Relaxed structures from a DFT study of SiH3 adsorbed on bare Ir(111)

They can include metastable forms and reference structures, such as a clean host or a free molecule. Learned potentials proposed many of the starting structures, and made any amorphous part.

A slab (H3Ir64Si), relaxed in r2SCAN+rVV10 with the first 32 atoms held:
68
Lattice="10.8437 0 0 -5.4218 9.3909 0 0 0 24" pbc="T T F"
Ir 0 1.565 5
Ir 2.711 1.565 5
Ir 5.422 1.565 5
Ir 8.133 1.565 5
Ir -1.355 3.913 5
Ir 1.355 3.913 5
Ir 4.066 3.913 5
Ir 6.777 3.913 5
Ir -2.711 6.261 5
Ir 0 6.261 5
Ir 2.711 6.261 5
Ir 5.422 6.261 5
Ir -4.066 8.608 5
Ir -1.355 8.608 5
Ir 1.355 8.608 5
Ir 4.066 8.608 5
Ir 1.355 0.783 7.213
Ir 4.066 0.783 7.213
Ir 6.777 0.783 7.213
Ir 9.488 0.783 7.213
Ir 0 3.13 7.213
Ir 2.711 3.13 7.213
Ir 5.422 3.13 7.213
Ir 8.133 3.13 7.213
Ir -1.355 5.478 7.213
Ir 1.355 5.478 7.213
Ir 4.066 5.478 7.213
Ir 6.777 5.478 7.213
Ir -2.711 7.826 7.213
Ir 0 7.826 7.213
Ir 2.711 7.826 7.213
Ir 5.422 7.826 7.213
Ir -1.352 2.345 9.389
Ir 4.079 2.349 9.397
Ir 6.788 2.339 9.384
Ir 1.365 2.359 9.388
Ir -2.701 4.693 9.383
Ir 0.021 4.701 9.388
Ir 2.715 4.713 9.405
Ir 5.426 4.696 9.383
Ir -1.337 7.047 9.386
Ir 1.357 7.041 9.419
Ir 4.051 7.037 9.405
Ir 6.779 7.036 9.394
Ir -2.691 9.382 9.389
Ir 0.022 9.374 9.408
Ir 2.707 9.369 9.409
Ir 5.418 9.38 9.389
Ir 0.011 1.565 11.561
Ir 2.71 1.564 11.56
Ir 5.417 1.593 11.556
Ir 8.159 1.592 11.557
Ir -1.353 3.907 11.558
Ir 1.354 3.878 11.559
Ir 4.091 3.886 11.557
Ir 6.791 3.914 11.557
Ir -0.071 6.217 11.622
Ir -2.713 6.253 11.556
Ir 5.466 6.261 11.561
Ir -4.061 8.615 11.559
Ir -1.391 8.622 11.561
Ir 4.112 8.628 11.559
Ir 2.808 6.212 11.754
Ir 1.365 8.703 11.752
H 3.246 6.002 13.275
Si 1.252 6.978 13.312
H 1.401 9.197 13.27
H 1.282 6.995 14.79

A slab (H3Ir64Si), relaxed in r2SCAN+rVV10 with the first 32 atoms held:
68
Lattice="10.8437 0 0 -5.4218 9.3909 0 0 0 24" pbc="T T F"
Ir 0 1.565 5
Ir 2.711 1.565 5
Ir 5.422 1.565 5
Ir 8.133 1.565 5
Ir -1.355 3.913 5
Ir 1.355 3.913 5
Ir 4.066 3.913 5
Ir 6.777 3.913 5
Ir -2.711 6.261 5
Ir 0 6.261 5
Ir 2.711 6.261 5
Ir 5.422 6.261 5
Ir -4.066 8.608 5
Ir -1.355 8.608 5
Ir 1.355 8.608 5
Ir 4.066 8.608 5
Ir 1.355 0.783 7.213
Ir 4.066 0.783 7.213
Ir 6.777 0.783 7.213
Ir 9.488 0.783 7.213
Ir 0 3.13 7.213
Ir 2.711 3.13 7.213
Ir 5.422 3.13 7.213
Ir 8.133 3.13 7.213
Ir -1.355 5.478 7.213
Ir 1.355 5.478 7.213
Ir 4.066 5.478 7.213
Ir 6.777 5.478 7.213
Ir -2.711 7.826 7.213
Ir 0 7.826 7.213
Ir 2.711 7.826 7.213
Ir 5.422 7.826 7.213
Ir 4.072 2.344 9.391
Ir 6.783 2.345 9.39
Ir -1.347 2.353 9.396
Ir 1.359 2.351 9.396
Ir -2.701 4.695 9.392
Ir 0.007 4.7 9.399
Ir 2.712 4.695 9.392
Ir 5.427 4.692 9.391
Ir -4.055 7.04 9.396
Ir -1.345 7.036 9.401
Ir 1.354 7.036 9.398
Ir 4.065 7.038 9.397
Ir -5.417 9.388 9.391
Ir -2.7 9.382 9.399
Ir 0.005 9.382 9.393
Ir 2.712 9.381 9.394
Ir 0.003 1.561 11.565
Ir 2.714 1.565 11.564
Ir 5.427 1.566 11.563
Ir 8.138 1.561 11.563
Ir -1.357 3.902 11.564
Ir 1.367 3.902 11.564
Ir 4.072 3.91 11.563
Ir 6.78 3.908 11.562
Ir -2.723 6.256 11.563
Ir 0.004 6.259 11.647
Ir 2.725 6.256 11.564
Ir 5.426 6.258 11.563
Ir -4.066 8.608 11.565
Ir -1.357 8.618 11.567
Ir 1.365 8.616 11.563
Ir 4.072 8.607 11.564
Si -0.105 6.323 14.024
H -0.955 7.445 14.52
H -0.68 5.063 14.58
H 1.247 6.499 14.628

A slab (H3Ir64Si), relaxed in r2SCAN+rVV10 with the first 32 atoms held:
68
Lattice="10.8437 0 0 -5.4218 9.3909 0 0 0 24" pbc="T T F"
Ir 0 1.565 5
Ir 2.711 1.565 5
Ir 5.422 1.565 5
Ir 8.133 1.565 5
Ir -1.355 3.913 5
Ir 1.355 3.913 5
Ir 4.066 3.913 5
Ir 6.777 3.913 5
Ir -2.711 6.261 5
Ir 0 6.261 5
Ir 2.711 6.261 5
Ir 5.422 6.261 5
Ir -4.066 8.608 5
Ir -1.355 8.608 5
Ir 1.355 8.608 5
Ir 4.066 8.608 5
Ir 1.355 0.783 7.213
Ir 4.066 0.783 7.213
Ir 6.777 0.783 7.213
Ir 9.488 0.783 7.213
Ir 0 3.13 7.213
Ir 2.711 3.13 7.213
Ir 5.422 3.13 7.213
Ir 8.133 3.13 7.213
Ir -1.355 5.478 7.213
Ir 1.355 5.478 7.213
Ir 4.066 5.478 7.213
Ir 6.777 5.478 7.213
Ir -2.711 7.826 7.213
Ir 0 7.826 7.213
Ir 2.711 7.826 7.213
Ir 5.422 7.826 7.213
Ir 4.071 2.345 9.391
Ir 6.783 2.345 9.39
Ir -1.347 2.352 9.395
Ir 1.359 2.352 9.397
Ir -2.702 4.695 9.391
Ir 0.006 4.7 9.398
Ir 2.712 4.695 9.39
Ir 5.427 4.693 9.391
Ir -4.054 7.039 9.398
Ir -1.345 7.038 9.401
Ir 1.354 7.035 9.398
Ir 4.065 7.038 9.396
Ir -5.417 9.388 9.392
Ir -2.702 9.383 9.397
Ir 0.005 9.383 9.391
Ir 2.71 9.381 9.396
Ir 0.003 1.561 11.565
Ir 2.715 1.563 11.564
Ir 5.427 1.566 11.561
Ir 8.137 1.563 11.564
Ir -1.357 3.902 11.563
Ir 1.365 3.902 11.564
Ir 4.072 3.91 11.562
Ir 6.779 3.909 11.561
Ir -2.72 6.258 11.565
Ir 2.725 6.257 11.564
Ir 5.424 6.258 11.564
Ir -4.067 8.609 11.566
Ir -1.358 8.618 11.564
Ir 1.363 8.615 11.563
Ir 4.072 8.608 11.565
Ir 0.003 6.259 11.652
Si -0.047 6.291 14.033
H 1 5.403 14.617
H -1.362 5.831 14.568
H 0.188 7.662 14.573

A slab (H3Ir64Si), relaxed in r2SCAN+rVV10 with the first 32 atoms held:
68
Lattice="10.8437 0 0 -5.4218 9.3909 0 0 0 24" pbc="T T F"
Ir 0 1.565 5
Ir 2.711 1.565 5
Ir 5.422 1.565 5
Ir 8.133 1.565 5
Ir -1.355 3.913 5
Ir 1.355 3.913 5
Ir 4.066 3.913 5
Ir 6.777 3.913 5
Ir -2.711 6.261 5
Ir 0 6.261 5
Ir 2.711 6.261 5
Ir 5.422 6.261 5
Ir -4.066 8.608 5
Ir -1.355 8.608 5
Ir 1.355 8.608 5
Ir 4.066 8.608 5
Ir 1.355 0.783 7.213
Ir 4.066 0.783 7.213
Ir 6.777 0.783 7.213
Ir 9.488 0.783 7.213
Ir 0 3.13 7.213
Ir 2.711 3.13 7.213
Ir 5.422 3.13 7.213
Ir 8.133 3.13 7.213
Ir -1.355 5.478 7.213
Ir 1.355 5.478 7.213
Ir 4.066 5.478 7.213
Ir 6.777 5.478 7.213
Ir -2.711 7.826 7.213
Ir 0 7.826 7.213
Ir 2.711 7.826 7.213
Ir 5.422 7.826 7.213
Ir -1.35 2.339 9.384
Ir 1.355 2.348 9.389
Ir 6.787 2.344 9.395
Ir 4.071 2.36 9.389
Ir -2.707 4.693 9.381
Ir 0.01 4.695 9.384
Ir 2.722 4.713 9.407
Ir 5.418 4.703 9.385
Ir -1.348 7.037 9.395
Ir 1.381 7.041 9.406
Ir 4.072 7.04 9.42
Ir 6.769 7.043 9.385
Ir -2.719 9.38 9.389
Ir 0.015 9.382 9.388
Ir 2.726 9.37 9.406
Ir 5.412 9.372 9.407
Ir 0.016 1.587 11.554
Ir 2.713 1.564 11.56
Ir 5.413 1.567 11.559
Ir 8.116 1.599 11.56
Ir -1.355 3.913 11.556
Ir 1.344 3.888 11.554
Ir 4.074 3.877 11.56
Ir 6.787 3.908 11.559
Ir 5.505 6.213 11.629
Ir -2.702 6.255 11.559
Ir -0.038 6.258 11.56
Ir -4.032 8.619 11.56
Ir -1.361 8.616 11.559
Ir 1.309 8.636 11.561
Ir 2.626 6.219 11.745
Ir 4.06 8.703 11.746
H 2.17 6.017 13.262
Si 4.174 6.981 13.31
H 4.007 9.197 13.263
H 4.137 7.002 14.788

A slab (H3Ir64Si), relaxed in rev-vdW-DF2 with the first 32 atoms held:
68
Lattice="10.9141 0 0 -5.4571 9.4519 0 0 0 24.156" pbc="T T F"
Ir 0 1.575 5.033
Ir 2.729 1.575 5.033
Ir 5.457 1.575 5.033
Ir 8.186 1.575 5.033
Ir -1.364 3.938 5.033
Ir 1.364 3.938 5.033
Ir 4.092 3.938 5.033
Ir 6.821 3.938 5.033
Ir -2.729 6.302 5.033
Ir 0 6.302 5.033
Ir 2.729 6.302 5.033
Ir 5.457 6.302 5.033
Ir -4.092 8.664 5.033
Ir -1.364 8.664 5.033
Ir 1.364 8.664 5.033
Ir 4.092 8.664 5.033
Ir 1.364 0.788 7.26
Ir 4.092 0.788 7.26
Ir 6.821 0.788 7.26
Ir 9.55 0.788 7.26
Ir 0 3.15 7.26
Ir 2.729 3.15 7.26
Ir 5.457 3.15 7.26
Ir 8.186 3.15 7.26
Ir -1.364 5.514 7.26
Ir 1.364 5.514 7.26
Ir 4.092 5.514 7.26
Ir 6.821 5.514 7.26
Ir -2.729 7.877 7.26
Ir 0 7.877 7.26
Ir 2.729 7.877 7.26
Ir 5.457 7.877 7.26
Ir -1.36 2.375 9.449
Ir 4.097 2.356 9.445
Ir 6.82 2.364 9.45
Ir -0.005 4.733 9.447
Ir 2.732 4.724 9.443
Ir 5.465 4.726 9.445
Ir 1.356 7.09 9.447
Ir -5.443 9.444 9.448
Ir 2.721 9.443 9.448
Ir 1.372 2.36 9.454
Ir -2.717 4.745 9.47
Ir -4.068 7.087 9.469
Ir -1.36 7.087 9.481
Ir 4.1 7.084 9.454
Ir -2.714 9.433 9.468
Ir -0.01 9.433 9.47
Ir -0.009 1.577 11.634
Ir 2.71 1.612 11.636
Ir 5.475 1.599 11.63
Ir 8.188 1.575 11.635
Ir -1.356 3.904 11.637
Ir 1.374 3.933 11.635
Ir 4.093 3.939 11.632
Ir 6.81 3.912 11.63
Ir 2.738 6.297 11.635
Ir 5.417 6.3 11.635
Ir -4.14 8.692 11.638
Ir 1.399 8.675 11.638
Ir 4.087 8.672 11.634
Ir 0.087 6.252 11.699
Ir -2.818 6.258 11.814
Ir -1.37 8.764 11.813
H -3.313 6.044 13.331
H -1.433 9.307 13.327
Si -1.259 7.03 13.387
H -1.3 7.054 14.875

A slab (H3Ir64Si), relaxed in vdW-DF2 with the first 32 atoms held:
68
Lattice="11.2731 0 0 -5.6365 9.7628 0 0 0 24.9504" pbc="T T F"
Ir 0 1.627 5.198
Ir 2.818 1.627 5.198
Ir 5.637 1.627 5.198
Ir 8.455 1.627 5.198
Ir -1.409 4.068 5.198
Ir 1.409 4.068 5.198
Ir 4.227 4.068 5.198
Ir 7.045 4.068 5.198
Ir -2.818 6.509 5.198
Ir 0 6.509 5.198
Ir 2.818 6.509 5.198
Ir 5.637 6.509 5.198
Ir -4.227 8.949 5.198
Ir -1.409 8.949 5.198
Ir 1.409 8.949 5.198
Ir 4.227 8.949 5.198
Ir 1.409 0.814 7.499
Ir 4.227 0.814 7.499
Ir 7.045 0.814 7.499
Ir 9.864 0.814 7.499
Ir 0 3.254 7.499
Ir 2.818 3.254 7.499
Ir 5.637 3.254 7.499
Ir 8.455 3.254 7.499
Ir -1.409 5.695 7.499
Ir 1.409 5.695 7.499
Ir 4.227 5.695 7.499
Ir 7.045 5.695 7.499
Ir -2.818 8.136 7.499
Ir 0 8.136 7.499
Ir 2.818 8.136 7.499
Ir 5.637 8.136 7.499
Ir 0.001 -0.001 9.758
Ir -1.404 2.449 9.762
Ir 1.408 2.448 9.763
Ir 4.228 2.439 9.758
Ir 7.048 2.439 9.757
Ir -2.809 4.884 9.758
Ir 0.004 4.895 9.77
Ir 2.814 4.884 9.757
Ir 5.638 4.881 9.757
Ir -4.218 7.321 9.763
Ir -1.397 7.315 9.771
Ir 1.399 7.313 9.77
Ir 4.221 7.319 9.764
Ir -2.811 9.755 9.764
Ir 0.002 9.754 9.758
Ir 2.815 9.754 9.761
Ir 0.001 1.624 12.021
Ir 2.819 1.628 12.021
Ir 5.639 1.63 12.018
Ir 8.458 1.623 12.021
Ir -1.415 4.059 12.017
Ir 1.418 4.059 12.019
Ir 4.232 4.066 12.019
Ir 7.045 4.064 12.017
Ir -2.829 6.505 12.019
Ir 2.832 6.505 12.018
Ir 5.64 6.507 12.02
Ir 4.231 8.95 12.02
Ir -4.231 8.951 12.022
Ir -1.412 8.96 12.019
Ir 1.413 8.957 12.018
Ir 0.003 6.507 12.19
Si -0.024 6.521 14.635
H -0.801 5.373 15.171
H 1.354 6.431 15.185
H -0.639 7.767 15.163

A slab (H3Ir64Si), relaxed in RPBE with the first 32 atoms held:
68
Lattice="10.9911 0 0 -5.4956 9.5186 0 0 0 24.3264" pbc="T T F"
Ir 0 1.586 5.068
Ir 2.748 1.586 5.068
Ir 5.496 1.586 5.068
Ir 8.244 1.586 5.068
Ir -1.373 3.966 5.068
Ir 1.373 3.966 5.068
Ir 4.121 3.966 5.068
Ir 6.869 3.966 5.068
Ir -2.748 6.346 5.068
Ir 0 6.346 5.068
Ir 2.748 6.346 5.068
Ir 5.496 6.346 5.068
Ir -4.121 8.725 5.068
Ir -1.373 8.725 5.068
Ir 1.373 8.725 5.068
Ir 4.121 8.725 5.068
Ir 1.373 0.794 7.311
Ir 4.121 0.794 7.311
Ir 6.869 0.794 7.311
Ir 9.617 0.794 7.311
Ir 0 3.173 7.311
Ir 2.748 3.173 7.311
Ir 5.496 3.173 7.311
Ir 8.244 3.173 7.311
Ir -1.373 5.553 7.311
Ir 1.373 5.553 7.311
Ir 4.121 5.553 7.311
Ir 6.869 5.553 7.311
Ir -2.748 7.932 7.311
Ir 0 7.932 7.311
Ir 2.748 7.932 7.311
Ir 5.496 7.932 7.311
Ir -1.366 2.385 9.52
Ir 1.377 2.384 9.52
Ir 4.126 2.377 9.515
Ir 6.875 2.377 9.514
Ir -2.738 4.759 9.516
Ir 0.006 4.767 9.526
Ir 2.748 4.759 9.516
Ir 5.5 4.757 9.515
Ir -4.11 7.135 9.52
Ir -1.362 7.132 9.528
Ir 1.37 7.131 9.526
Ir 4.119 7.134 9.521
Ir -5.491 9.516 9.515
Ir -2.738 9.51 9.522
Ir 0.005 9.51 9.516
Ir 2.748 9.509 9.518
Ir 0.003 1.582 11.718
Ir 2.75 1.586 11.717
Ir 5.5 1.588 11.715
Ir 8.247 1.583 11.717
Ir -1.377 3.956 11.716
Ir 1.385 3.955 11.717
Ir 4.127 3.963 11.716
Ir 6.871 3.961 11.715
Ir -2.759 6.342 11.717
Ir 2.763 6.342 11.717
Ir 5.5 6.344 11.716
Ir -4.123 8.726 11.718
Ir -1.376 8.736 11.718
Ir 1.381 8.734 11.716
Ir 4.127 8.725 11.717
Ir 0.004 6.344 11.831
Si -0.036 6.368 14.253
H -0.726 5.159 14.816
H 1.347 6.39 14.836
H -0.755 7.567 14.8

A slab (H3Ir64Si), relaxed in rev-vdW-DF2 with the first 32 atoms held:
68
Lattice="10.9141 0 0 -5.4571 9.4519 0 0 0 24.156" pbc="T T F"
Ir 0 1.575 5.033
Ir 2.729 1.575 5.033
Ir 5.457 1.575 5.033
Ir 8.186 1.575 5.033
Ir -1.364 3.938 5.033
Ir 1.364 3.938 5.033
Ir 4.092 3.938 5.033
Ir 6.821 3.938 5.033
Ir -2.729 6.302 5.033
Ir 0 6.302 5.033
Ir 2.729 6.302 5.033
Ir 5.457 6.302 5.033
Ir -4.092 8.664 5.033
Ir -1.364 8.664 5.033
Ir 1.364 8.664 5.033
Ir 4.092 8.664 5.033
Ir 1.364 0.788 7.26
Ir 4.092 0.788 7.26
Ir 6.821 0.788 7.26
Ir 9.55 0.788 7.26
Ir 0 3.15 7.26
Ir 2.729 3.15 7.26
Ir 5.457 3.15 7.26
Ir 8.186 3.15 7.26
Ir -1.364 5.514 7.26
Ir 1.364 5.514 7.26
Ir 4.092 5.514 7.26
Ir 6.821 5.514 7.26
Ir -2.729 7.877 7.26
Ir 0 7.877 7.26
Ir 2.729 7.877 7.26
Ir 5.457 7.877 7.26
Ir -1.362 2.36 9.45
Ir 1.373 2.373 9.448
Ir 6.83 2.356 9.445
Ir -2.72 4.725 9.444
Ir 5.461 4.727 9.444
Ir -1.346 7.093 9.449
Ir -2.711 9.445 9.448
Ir 5.453 9.443 9.449
Ir 4.104 2.365 9.456
Ir 0.02 4.732 9.45
Ir 2.732 4.744 9.468
Ir 1.366 7.088 9.479
Ir 4.077 7.083 9.468
Ir 6.822 7.084 9.453
Ir 0.02 9.436 9.469
Ir 2.723 9.43 9.471
Ir 0.01 1.576 11.636
Ir 2.727 1.575 11.636
Ir 5.449 1.607 11.631
Ir 8.213 1.605 11.633
Ir -1.363 3.932 11.633
Ir 1.362 3.905 11.635
Ir 4.117 3.911 11.633
Ir 6.836 3.94 11.633
Ir -2.731 6.296 11.632
Ir 5.503 6.303 11.637
Ir -4.088 8.672 11.635
Ir -1.401 8.679 11.638
Ir 4.137 8.686 11.636
Ir -0.075 6.257 11.694
Ir 2.828 6.251 11.82
Ir 1.371 8.765 11.817
H 3.305 6.016 13.339
H 1.376 9.31 13.332
Si 1.267 7.029 13.389
H 1.307 7.049 14.877

A slab (H3Ir64Si), relaxed in vdW-DF2 with the first 32 atoms held:
68
Lattice="11.2731 0 0 -5.6365 9.7628 0 0 0 24.9504" pbc="T T F"
Ir 0 1.627 5.198
Ir 2.818 1.627 5.198
Ir 5.637 1.627 5.198
Ir 8.455 1.627 5.198
Ir -1.409 4.068 5.198
Ir 1.409 4.068 5.198
Ir 4.227 4.068 5.198
Ir 7.045 4.068 5.198
Ir -2.818 6.509 5.198
Ir 0 6.509 5.198
Ir 2.818 6.509 5.198
Ir 5.637 6.509 5.198
Ir -4.227 8.949 5.198
Ir -1.409 8.949 5.198
Ir 1.409 8.949 5.198
Ir 4.227 8.949 5.198
Ir 1.409 0.814 7.499
Ir 4.227 0.814 7.499
Ir 7.045 0.814 7.499
Ir 9.864 0.814 7.499
Ir 0 3.254 7.499
Ir 2.818 3.254 7.499
Ir 5.637 3.254 7.499
Ir 8.455 3.254 7.499
Ir -1.409 5.695 7.499
Ir 1.409 5.695 7.499
Ir 4.227 5.695 7.499
Ir 7.045 5.695 7.499
Ir -2.818 8.136 7.499
Ir 0 8.136 7.499
Ir 2.818 8.136 7.499
Ir 5.637 8.136 7.499
Ir 7.054 2.433 9.749
Ir -2.811 4.882 9.747
Ir 5.636 4.886 9.747
Ir 4.238 2.446 9.763
Ir 9.863 2.438 9.755
Ir 1.416 2.457 9.751
Ir 0.024 4.894 9.756
Ir 2.818 4.911 9.779
Ir -1.387 7.331 9.753
Ir 1.408 7.324 9.791
Ir 4.2 7.317 9.78
Ir 7.043 7.318 9.759
Ir 0.024 9.743 9.781
Ir 2.806 9.734 9.784
Ir -2.801 9.756 9.751
Ir 5.625 9.753 9.754
Ir 0.011 1.629 12.014
Ir 2.814 1.628 12.013
Ir 5.624 1.664 12.008
Ir 8.488 1.664 12.011
Ir 1.404 4.03 12.013
Ir 4.251 4.036 12.01
Ir -1.408 4.066 12.013
Ir 7.06 4.072 12.011
Ir -2.82 6.503 12.011
Ir 5.691 6.516 12.017
Ir -4.225 8.96 12.013
Ir -1.456 8.97 12.016
Ir 4.274 8.975 12.017
Ir -0.09 6.459 12.096
Ir 2.943 6.446 12.279
Ir 1.414 9.078 12.277
H 3.428 6.209 13.798
Si 1.295 7.252 13.796
H 1.421 9.63 13.791
H 1.298 7.252 15.276

A slab (H3Ir64Si), relaxed in RPBE with the first 32 atoms held:
68
Lattice="10.9911 0 0 -5.4956 9.5186 0 0 0 24.3264" pbc="T T F"
Ir 0 1.586 5.068
Ir 2.748 1.586 5.068
Ir 5.496 1.586 5.068
Ir 8.244 1.586 5.068
Ir -1.373 3.966 5.068
Ir 1.373 3.966 5.068
Ir 4.121 3.966 5.068
Ir 6.869 3.966 5.068
Ir -2.748 6.346 5.068
Ir 0 6.346 5.068
Ir 2.748 6.346 5.068
Ir 5.496 6.346 5.068
Ir -4.121 8.725 5.068
Ir -1.373 8.725 5.068
Ir 1.373 8.725 5.068
Ir 4.121 8.725 5.068
Ir 1.373 0.794 7.311
Ir 4.121 0.794 7.311
Ir 6.869 0.794 7.311
Ir 9.617 0.794 7.311
Ir 0 3.173 7.311
Ir 2.748 3.173 7.311
Ir 5.496 3.173 7.311
Ir 8.244 3.173 7.311
Ir -1.373 5.553 7.311
Ir 1.373 5.553 7.311
Ir 4.121 5.553 7.311
Ir 6.869 5.553 7.311
Ir -2.748 7.932 7.311
Ir 0 7.932 7.311
Ir 2.748 7.932 7.311
Ir 5.496 7.932 7.311
Ir -1.372 2.377 9.513
Ir 1.383 2.391 9.512
Ir 4.133 2.382 9.521
Ir 6.879 2.372 9.508
Ir -2.739 4.758 9.507
Ir 0.021 4.766 9.514
Ir 2.751 4.779 9.532
Ir 5.499 4.76 9.507
Ir -1.355 7.144 9.512
Ir 1.375 7.137 9.541
Ir 4.104 7.133 9.533
Ir 6.87 7.133 9.517
Ir -2.729 9.51 9.512
Ir 0.021 9.502 9.534
Ir 2.741 9.496 9.536
Ir 5.49 9.509 9.513
Ir 0.01 1.587 11.713
Ir 2.746 1.586 11.713
Ir 5.489 1.618 11.709
Ir 8.271 1.617 11.711
Ir 1.371 3.931 11.713
Ir 4.147 3.939 11.711
Ir -1.373 3.961 11.711
Ir 6.884 3.968 11.71
Ir -2.75 6.34 11.71
Ir 5.542 6.347 11.715
Ir -4.117 8.733 11.712
Ir -1.413 8.741 11.715
Ir 4.168 8.748 11.714
Ir -0.077 6.3 11.78
Ir 2.851 6.294 11.916
Ir 1.381 8.829 11.914
H 3.282 6.076 13.45
H 1.388 9.326 13.441
Si 1.275 7.078 13.48
H 1.307 7.094 14.972
